Relaxed structures from a DFT study of Mo(HI)NI3 adsorbed on Mo/N-terminated β-Mo2N(001)

They can include metastable forms and reference structures, such as a clean host or a free molecule. Learned potentials proposed many of the starting structures, and made any amorphous part.

A slab (HI4Mo73N37), relaxed in rev-vdW-DF2 with the first 72 atoms held:
115
Lattice="12.0037 0 0 -3.0009 9.0027 0 0 0 30" pbc="T T F"
Mo 1.511 1.5 6
Mo 7.512 1.5 6
Mo -1.49 4.501 6
Mo 4.511 4.501 6
Mo 1.51 7.502 6
Mo 7.512 7.502 6
N 0.01 0 6.094
N 6.012 0 6.094
N 3.011 3.001 6.094
N 9.013 3.001 6.094
N 0.01 6.002 6.094
N 6.012 6.002 6.094
Mo 4.511 1.5 6.189
Mo 10.513 1.5 6.189
Mo 1.511 4.501 6.189
Mo 7.512 4.501 6.189
Mo -1.49 7.502 6.189
Mo 4.511 7.502 6.189
Mo 3.011 0 7.997
Mo 9.013 0 7.997
Mo 0.01 3.001 7.997
Mo 6.012 3.001 7.997
Mo 3.011 6.002 7.997
Mo 9.013 6.002 7.997
N 1.511 1.5 8.091
N 7.512 1.5 8.091
N -1.49 4.501 8.091
N 4.511 4.501 8.091
N 1.51 7.502 8.091
N 7.512 7.502 8.091
Mo 0.01 0 8.185
Mo 6.012 0 8.185
Mo 3.011 3.001 8.185
Mo 9.013 3.001 8.185
Mo 0.01 6.002 8.185
Mo 6.012 6.002 8.185
Mo 4.511 1.5 9.993
Mo 10.513 1.5 9.993
Mo 1.511 4.501 9.993
Mo 7.512 4.501 9.993
Mo -1.49 7.502 9.993
Mo 4.511 7.502 9.993
N 3.011 0 10.088
N 9.013 0 10.088
N 0.01 3.001 10.088
N 6.012 3.001 10.088
N 3.011 6.002 10.088
N 9.013 6.002 10.088
Mo 1.511 1.5 10.182
Mo 7.512 1.5 10.182
Mo -1.49 4.501 10.182
Mo 4.511 4.501 10.182
Mo 1.51 7.502 10.182
Mo 7.512 7.502 10.182
Mo 0.01 0 11.99
Mo 6.012 0 11.99
Mo 3.011 3.001 11.99
Mo 9.013 3.001 11.99
Mo 0.01 6.002 11.99
Mo 6.012 6.002 11.99
N 4.511 1.5 12.084
N 10.513 1.5 12.084
N 1.511 4.501 12.084
N 7.512 4.501 12.084
N -1.49 7.502 12.084
N 4.511 7.502 12.084
Mo 3.011 0 12.178
Mo 9.013 0 12.178
Mo 0.01 3.001 12.178
Mo 6.012 3.001 12.178
Mo 3.011 6.002 12.178
Mo 9.013 6.002 12.178
N 9.014 2.99 14.042
N -0.002 6.016 14.041
N -2.998 8.998 14.044
N 3.024 8.984 14.039
Mo 1.512 1.49 14.07
Mo 7.532 1.47 14.081
N 3.006 3.001 14.084
Mo 10.484 4.533 14.145
N 6.029 5.981 14.059
Mo 4.485 1.466 14.218
Mo 1.544 4.524 14.245
Mo 4.495 4.492 14.163
Mo 7.584 4.56 14.217
Mo 1.503 7.535 14.162
Mo 4.568 7.476 14.248
Mo 7.509 7.516 14.177
Mo 10.479 1.486 14.273
Mo -1.48 7.499 14.252
Mo 0.016 3.054 15.958
Mo 2.968 5.955 16
Mo 8.984 5.999 15.993
Mo 5.976 8.996 16.012
Mo 8.996 8.996 16.031
Mo 3.045 0.116 16.053
N 1.392 1.538 16.124
Mo 5.965 2.948 16.07
Mo 9.024 3.095 16.064
Mo 0.108 5.955 16.069
Mo 6.123 5.966 16.084
Mo 3.047 8.934 16.095
N 7.586 1.538 16.165
Mo 3.118 2.924 16.159
N -1.475 4.564 16.252
N 4.525 4.589 16.267
N 1.488 7.524 16.273
N 7.518 7.548 16.316
N 3.386 1.425 17.645
Mo 5.139 1.593 17.972
I 1.437 4.59 18.264
I 7.844 4.787 18.298
I 4.061 8.548 18.723
H 4.799 4.105 20.465
I 5.46 2.595 20.595

A slab (HI4Mo73N37), relaxed in rev-vdW-DF2 with the first 72 atoms held:
115
Lattice="12.0037 0 0 -3.0009 9.0027 0 0 0 30" pbc="T T F"
Mo 1.511 1.5 6
Mo 7.512 1.5 6
Mo -1.49 4.501 6
Mo 4.511 4.501 6
Mo 1.51 7.502 6
Mo 7.512 7.502 6
N 0.01 0 6.094
N 6.012 0 6.094
N 3.011 3.001 6.094
N 9.013 3.001 6.094
N 0.01 6.002 6.094
N 6.012 6.002 6.094
Mo 4.511 1.5 6.189
Mo 10.513 1.5 6.189
Mo 1.511 4.501 6.189
Mo 7.512 4.501 6.189
Mo -1.49 7.502 6.189
Mo 4.511 7.502 6.189
Mo 3.011 0 7.997
Mo 9.013 0 7.997
Mo 0.01 3.001 7.997
Mo 6.012 3.001 7.997
Mo 3.011 6.002 7.997
Mo 9.013 6.002 7.997
N 1.511 1.5 8.091
N 7.512 1.5 8.091
N -1.49 4.501 8.091
N 4.511 4.501 8.091
N 1.51 7.502 8.091
N 7.512 7.502 8.091
Mo 0.01 0 8.185
Mo 6.012 0 8.185
Mo 3.011 3.001 8.185
Mo 9.013 3.001 8.185
Mo 0.01 6.002 8.185
Mo 6.012 6.002 8.185
Mo 4.511 1.5 9.993
Mo 10.513 1.5 9.993
Mo 1.511 4.501 9.993
Mo 7.512 4.501 9.993
Mo -1.49 7.502 9.993
Mo 4.511 7.502 9.993
N 3.011 0 10.088
N 9.013 0 10.088
N 0.01 3.001 10.088
N 6.012 3.001 10.088
N 3.011 6.002 10.088
N 9.013 6.002 10.088
Mo 1.511 1.5 10.182
Mo 7.512 1.5 10.182
Mo -1.49 4.501 10.182
Mo 4.511 4.501 10.182
Mo 1.51 7.502 10.182
Mo 7.512 7.502 10.182
Mo 0.01 0 11.99
Mo 6.012 0 11.99
Mo 3.011 3.001 11.99
Mo 9.013 3.001 11.99
Mo 0.01 6.002 11.99
Mo 6.012 6.002 11.99
N 4.511 1.5 12.084
N 10.513 1.5 12.084
N 1.511 4.501 12.084
N 7.512 4.501 12.084
N -1.49 7.502 12.084
N 4.511 7.502 12.084
Mo 3.011 0 12.178
Mo 9.013 0 12.178
Mo 0.01 3.001 12.178
Mo 6.012 3.001 12.178
Mo 3.011 6.002 12.178
Mo 9.013 6.002 12.178
Mo 7.512 7.505 13.944
N 6.005 6.01 14.036
N 0.01 0.003 14.073
N 3.016 3.004 14.067
N 9.009 2.994 14.054
N 0.015 5.983 14.05
Mo 1.505 7.496 14.147
N 3.007 9.001 14.058
Mo 1.495 1.492 14.174
Mo 7.496 1.517 14.152
Mo -1.471 4.493 14.158
Mo 4.528 4.524 14.178
Mo -1.488 7.5 14.243
Mo 4.54 1.527 14.258
Mo 10.548 1.512 14.285
Mo 1.498 4.501 14.283
Mo 7.51 4.497 14.26
Mo 4.484 7.463 14.263
Mo 6.058 0.011 16.043
Mo 9.036 0.007 16.041
Mo 5.981 2.987 15.976
Mo 9.014 2.989 16.042
Mo 3.002 5.992 15.983
Mo 8.935 5.975 15.953
N 7.481 7.501 15.955
Mo 0.005 8.98 15.99
Mo -0.03 2.983 16.052
Mo 3.032 3.006 16.053
Mo 6.002 5.922 16.075
Mo -0.026 6.101 16.083
Mo -2.873 8.993 16.176
N 1.559 1.554 16.314
N 7.476 1.561 16.305
N -1.497 4.529 16.265
N 1.577 7.512 16.28
N 4.481 4.49 16.372
N 9.319 0.117 18.036
I -1.002 7.867 18.382
I 7.575 5.968 18.565
Mo 7.933 8.981 18.604
I -0.393 2.652 18.858
I 8.188 8.806 21.403
H 8.318 7.209 21.88

A slab (HI4Mo73N37), relaxed in rev-vdW-DF2 with the first 72 atoms held:
115
Lattice="12.0037 0 0 -3.0009 9.0027 0 0 0 30" pbc="T T F"
Mo 1.511 1.5 6
Mo 7.512 1.5 6
Mo -1.49 4.501 6
Mo 4.511 4.501 6
Mo 1.51 7.502 6
Mo 7.512 7.502 6
N 0.01 0 6.094
N 6.012 0 6.094
N 3.011 3.001 6.094
N 9.013 3.001 6.094
N 0.01 6.002 6.094
N 6.012 6.002 6.094
Mo 4.511 1.5 6.189
Mo 10.513 1.5 6.189
Mo 1.511 4.501 6.189
Mo 7.512 4.501 6.189
Mo -1.49 7.502 6.189
Mo 4.511 7.502 6.189
Mo 3.011 0 7.997
Mo 9.013 0 7.997
Mo 0.01 3.001 7.997
Mo 6.012 3.001 7.997
Mo 3.011 6.002 7.997
Mo 9.013 6.002 7.997
N 1.511 1.5 8.091
N 7.512 1.5 8.091
N -1.49 4.501 8.091
N 4.511 4.501 8.091
N 1.51 7.502 8.091
N 7.512 7.502 8.091
Mo 0.01 0 8.185
Mo 6.012 0 8.185
Mo 3.011 3.001 8.185
Mo 9.013 3.001 8.185
Mo 0.01 6.002 8.185
Mo 6.012 6.002 8.185
Mo 4.511 1.5 9.993
Mo 10.513 1.5 9.993
Mo 1.511 4.501 9.993
Mo 7.512 4.501 9.993
Mo -1.49 7.502 9.993
Mo 4.511 7.502 9.993
N 3.011 0 10.088
N 9.013 0 10.088
N 0.01 3.001 10.088
N 6.012 3.001 10.088
N 3.011 6.002 10.088
N 9.013 6.002 10.088
Mo 1.511 1.5 10.182
Mo 7.512 1.5 10.182
Mo -1.49 4.501 10.182
Mo 4.511 4.501 10.182
Mo 1.51 7.502 10.182
Mo 7.512 7.502 10.182
Mo 0.01 0 11.99
Mo 6.012 0 11.99
Mo 3.011 3.001 11.99
Mo 9.013 3.001 11.99
Mo 0.01 6.002 11.99
Mo 6.012 6.002 11.99
N 4.511 1.5 12.084
N 10.513 1.5 12.084
N 1.511 4.501 12.084
N 7.512 4.501 12.084
N -1.49 7.502 12.084
N 4.511 7.502 12.084
Mo 3.011 0 12.178
Mo 9.013 0 12.178
Mo 0.01 3.001 12.178
Mo 6.012 3.001 12.178
Mo 3.011 6.002 12.178
Mo 9.013 6.002 12.178
N 9.01 2.995 14.019
Mo -1.455 4.465 14.045
N 0.008 6.001 14.041
N 5.989 6 14.019
N 6.007 0.01 14.065
N 2.997 2.988 14.075
Mo 7.506 7.487 14.108
N 9.001 8.994 14.057
Mo 1.503 1.471 14.203
Mo 7.52 1.528 14.172
Mo 4.535 4.511 14.168
Mo 1.491 7.505 14.158
Mo 4.526 1.528 14.267
Mo 10.516 1.524 14.271
Mo 1.485 4.501 14.266
Mo 7.481 4.51 14.255
Mo 4.512 7.49 14.275
Mo -1.479 7.55 14.259
Mo 9.001 5.976 15.945
Mo 6.034 0.009 16.049
Mo 9.033 0.059 15.985
Mo 0.015 3.023 15.981
Mo 5.988 2.992 15.983
Mo 2.999 5.982 15.961
Mo -0.015 8.965 16.033
Mo 0.038 0.112 16.103
Mo 3 3.048 16.061
Mo 8.967 3.077 16.072
N -1.427 4.508 16.147
Mo 0.005 6.121 16.088
Mo 5.934 5.974 16.165
N 7.518 7.546 16.186
N 7.5 1.535 16.309
N 4.487 4.484 16.344
N 1.593 7.518 16.286
N 1.571 1.564 16.354
N 6.138 6.291 18.149
Mo 7.826 6.792 18.215
I 10.503 0.636 18.508
I -0.753 7.552 18.496
I 8.577 4.065 18.724
I 8.141 6.673 21.103
H 7.639 8.171 21.574
